Relaxed structures: P-421m AgYTe2(100) on P63/mmc WSe2(0001)

3 cells of AgYTe2(100) on 11 of WSe2(0001), with [01-1] along [5-4-10]; the film is strained by +3.8% and +0.9% in the plane and −2.0% along its normal. The learned potential PET-MAD placed the film on the substrate, for up to three pairs of terminations. DFT then relaxed up to 6 Å on each side of the interface, with the rest of the substrate held and the rest of the film rigid, and the same atoms of each slab alone.

The interface (21 Ag, 88 Se, 42 Te, 44 W and 21 Y atoms), relaxed in r2SCAN+rVV10:
216
Lattice="-1.6497 8.5719 0 -11.5476 -2.8573 0 0 0 64" pbc="T T F"
Se -9.892 -1.912 6.697
Se -11.541 0.946 6.697
Se -8.242 0.946 6.697
Se -4.943 0.946 6.697
Se -1.643 0.946 6.697
Se -9.892 3.803 6.697
Se -6.592 3.803 6.697
Se -3.293 3.803 6.697
Se -8.242 6.66 6.697
Se -4.943 6.66 6.697
Se -1.643 6.66 6.697
W -11.544 -0.959 8.36
W -8.245 -0.959 8.36
W -4.945 -0.959 8.36
W -9.894 1.898 8.36
W -6.595 1.898 8.36
W -3.296 1.898 8.36
W -11.544 4.755 8.36
W -8.245 4.755 8.36
W -4.945 4.755 8.36
W -1.646 4.755 8.36
W -3.296 7.613 8.36
Se -9.894 -1.912 10.021
Se -11.544 0.945 10.021
Se -8.245 0.945 10.021
Se -4.945 0.945 10.021
Se -1.646 0.945 10.021
Se -9.894 3.803 10.021
Se -6.595 3.802 10.021
Se -3.296 3.802 10.021
Se -8.245 6.66 10.021
Se -4.945 6.66 10.021
Se -1.646 6.66 10.021
Se -11.548 -0.952 13.336
Se -8.248 -0.952 13.336
Se -4.949 -0.952 13.336
Se -9.898 1.905 13.336
Se -6.599 1.905 13.336
Se -3.299 1.905 13.336
Se -11.548 4.762 13.336
Se -8.248 4.762 13.336
Se -4.949 4.762 13.336
Se -1.65 4.762 13.336
Se -3.299 7.619 13.336
W -9.898 -1.905 15.003
W -11.548 0.952 15.003
W -8.248 0.952 15.003
W -4.949 0.952 15.003
W -1.65 0.952 15.003
W -9.898 3.81 15.003
W -6.599 3.81 15.003
W -3.299 3.81 15.003
W -8.248 6.667 15.003
W -4.949 6.667 15.003
W -1.65 6.667 15.003
Se -11.548 -0.952 16.669
Se -8.248 -0.952 16.669
Se -4.949 -0.952 16.669
Se -9.898 1.905 16.669
Se -6.599 1.905 16.669
Se -3.299 1.905 16.669
Se -11.548 4.762 16.669
Se -8.248 4.762 16.669
Se -4.949 4.762 16.669
Se -1.65 4.762 16.669
Se -3.299 7.619 16.669
Se -9.898 -1.905 19.878
Se -11.548 0.952 19.878
Se -8.248 0.952 19.878
Se -4.949 0.952 19.878
Se -1.65 0.952 19.878
Se -9.898 3.81 19.878
Se -6.599 3.81 19.878
Se -3.299 3.81 19.878
Se -8.248 6.667 19.878
Se -4.949 6.667 19.878
Se -1.65 6.667 19.878
W -11.548 -0.952 21.544
W -8.248 -0.952 21.544
W -4.949 -0.952 21.544
W -9.898 1.905 21.544
W -6.599 1.905 21.544
W -3.299 1.905 21.544
W -11.548 4.762 21.544
W -8.248 4.762 21.544
W -4.949 4.762 21.544
W -1.65 4.762 21.544
W -3.299 7.619 21.544
Se -9.898 -1.905 23.211
Se -11.548 0.952 23.211
Se -8.248 0.952 23.211
Se -4.949 0.952 23.211
Se -1.65 0.952 23.211
Se -9.898 3.81 23.211
Se -6.599 3.81 23.211
Se -3.299 3.81 23.211
Se -8.248 6.667 23.211
Se -4.949 6.667 23.211
Se -1.65 6.667 23.211
Se -11.559 -0.952 26.492
Se -8.256 -0.961 26.491
Se -4.957 -0.957 26.498
Se -9.906 1.9 26.495
Se -6.605 1.898 26.492
Se -3.313 1.897 26.493
Se -11.555 4.753 26.49
Se -8.26 4.758 26.496
Se -4.96 4.76 26.492
Se -1.659 4.755 26.492
Se -3.309 7.616 26.491
W -9.912 -1.914 28.152
W -11.556 0.949 28.164
W -8.253 0.945 28.157
W -4.96 0.947 28.165
W -1.66 0.951 28.157
W -9.909 3.804 28.163
W -6.61 3.804 28.157
W -3.312 3.803 28.155
W -8.257 6.66 28.162
W -4.956 6.662 28.163
W -1.658 6.662 28.155
Se -11.556 -0.958 29.828
Se -8.267 -0.964 29.813
Se -4.956 -0.959 29.831
Se -9.897 1.897 29.822
Se -6.609 1.904 29.827
Se -3.308 1.901 29.83
Se -11.56 4.757 29.828
Se -8.257 4.756 29.831
Se -4.96 4.753 29.823
Se -1.668 4.759 29.819
Se -3.301 7.621 29.816
Te -7.101 -0.09 33.193
Te -11.517 1.813 33.21
Te -4.379 6.537 33.199
Y -9.693 -0.123 34.717
Y -2.557 4.623 34.734
Y -6.959 6.535 34.728
Ag -2.462 -0.208 35.172
Ag -6.859 1.72 35.177
Ag -11.295 3.652 35.174
Te -1.032 2.055 35.991
Te -5.435 3.972 36.011
Te -9.838 5.883 36.001
Te -4.718 -0.253 37.006
Te -9.118 1.654 37.005
Te -1.976 6.408 37.016
Ag -8.687 -0.888 38.242
Ag -1.528 3.852 38.234
Ag -5.935 5.776 38.245
Y -1.96 0.268 38.313
Y -6.36 2.171 38.315
Y -10.756 4.077 38.312
Te -10.729 -2.284 39.68
Te -3.581 2.478 39.68
Te -7.98 4.383 39.68
Te -6.921 0.015 40.391
Te -11.32 1.919 40.391
Te -4.172 6.682 40.391
Y -9.641 -0.386 41.778
Ag -2.922 0.621 41.779
Ag -7.322 2.526 41.779
Ag -11.721 4.431 41.779
Y -2.492 4.376 41.778
Y -6.891 6.281 41.778
Te -0.894 2.126 43.173
Te -5.293 4.031 43.173
Te -9.692 5.935 43.173
Te -4.706 -0.173 43.884
Te -9.105 1.731 43.884
Te -1.957 6.494 43.884
Ag -8.702 -0.779 45.27
Y -1.984 0.226 45.269
Y -6.383 2.131 45.269
Y -10.782 4.036 45.269
Ag -1.553 3.983 45.27
Ag -5.952 5.888 45.27
Te -10.729 -2.284 46.664
Te -3.581 2.478 46.664
Te -7.98 4.383 46.664
Te -6.921 0.015 47.375
Te -11.32 1.919 47.375
Te -4.172 6.682 47.375
Y -9.641 -0.386 48.762
Ag -2.922 0.621 48.763
Ag -7.322 2.526 48.763
Ag -11.721 4.431 48.763
Y -2.492 4.376 48.762
Y -6.891 6.281 48.762
Te -0.894 2.126 50.157
Te -5.293 4.031 50.157
Te -9.692 5.935 50.157
Te -4.706 -0.173 50.868
Te -9.105 1.731 50.868
Te -1.957 6.494 50.868
Y -1.983 0.162 52.217
Y -6.382 2.067 52.217
Y -10.781 3.972 52.217
Ag -8.621 -0.694 52.255
Ag -1.472 4.068 52.255
Ag -5.871 5.973 52.255
Te -10.682 -2.226 53.529
Te -3.533 2.536 53.529
Te -7.932 4.441 53.529
Te -7.011 0.163 54.525
Te -11.41 2.068 54.525
Te -4.261 6.83 54.525
Ag -1.99 0.882 55.327
Ag -6.389 2.787 55.327
Ag -10.788 4.692 55.327
Y -9.874 -0.514 55.794
Y -2.725 4.248 55.794
Y -7.124 6.153 55.794
Te -0.948 2.377 57.337
Te -5.347 4.282 57.337
Te -9.746 6.187 57.337

The strained slab of P-421m AgYTe2(100) alone (21 Ag, 42 Te and 21 Y atoms), relaxed in r2SCAN+rVV10:
84
Lattice="-1.6497 8.5719 0 -11.5476 -2.8573 0 0 0 38.4" pbc="T T F"
Te -7.121 -0.106 7.105
Te -11.52 1.798 7.105
Te -4.372 6.56 7.104
Y -9.703 -0.119 8.649
Y -2.554 4.643 8.649
Y -6.953 6.548 8.649
Ag -2.456 -0.214 9.109
Ag -6.86 1.695 9.108
Ag -11.257 3.598 9.109
Te -1.039 2.065 9.928
Te -5.438 3.97 9.928
Te -9.837 5.874 9.928
Te -4.71 -0.259 10.939
Te -9.11 1.646 10.939
Te -1.962 6.408 10.938
Ag -8.672 -0.902 12.173
Y -1.946 0.265 12.241
Y -6.346 2.169 12.24
Ag -1.524 3.861 12.173
Y -10.745 4.074 12.241
Ag -5.923 5.765 12.173
Te -10.718 -2.292 13.604
Te -3.569 2.471 13.604
Te -7.968 4.376 13.604
Te -6.91 0.007 14.315
Te -11.309 1.912 14.315
Te -4.16 6.674 14.315
Y -9.629 -0.394 15.702
Ag -2.911 0.613 15.703
Ag -7.31 2.518 15.703
Ag -11.709 4.423 15.703
Y -2.481 4.369 15.702
Y -6.88 6.273 15.702
Te -0.882 2.118 17.097
Te -5.281 4.023 17.097
Te -9.68 5.928 17.097
Te -4.695 -0.181 17.808
Te -9.094 1.724 17.808
Te -1.945 6.486 17.808
Ag -8.69 -0.787 19.194
Y -1.973 0.218 19.193
Y -6.372 2.123 19.193
Y -10.771 4.028 19.193
Ag -1.542 3.976 19.194
Ag -5.941 5.88 19.194
Te -10.718 -2.292 20.588
Te -3.569 2.471 20.588
Te -7.968 4.376 20.588
Te -6.91 0.007 21.299
Te -11.309 1.912 21.299
Te -4.16 6.674 21.299
Y -9.629 -0.394 22.686
Ag -2.911 0.613 22.687
Ag -7.31 2.518 22.687
Ag -11.709 4.423 22.687
Y -2.481 4.369 22.686
Y -6.88 6.273 22.686
Te -0.882 2.118 24.081
Te -5.281 4.023 24.081
Te -9.68 5.928 24.081
Te -4.695 -0.181 24.792
Te -9.094 1.724 24.792
Te -1.945 6.486 24.792
Y -1.971 0.155 26.141
Y -6.37 2.06 26.141
Y -10.769 3.964 26.141
Ag -8.609 -0.702 26.179
Ag -1.461 4.06 26.179
Ag -5.86 5.965 26.179
Te -10.67 -2.234 27.453
Te -3.522 2.528 27.453
Te -7.921 4.433 27.453
Te -6.999 0.155 28.449
Te -11.398 2.06 28.449
Te -4.25 6.822 28.449
Ag -1.978 0.874 29.251
Ag -6.377 2.779 29.251
Ag -10.776 4.684 29.251
Y -9.862 -0.521 29.718
Y -2.714 4.241 29.718
Y -7.113 6.146 29.718
Te -0.937 2.369 31.261
Te -5.336 4.274 31.261
Te -9.735 6.179 31.261
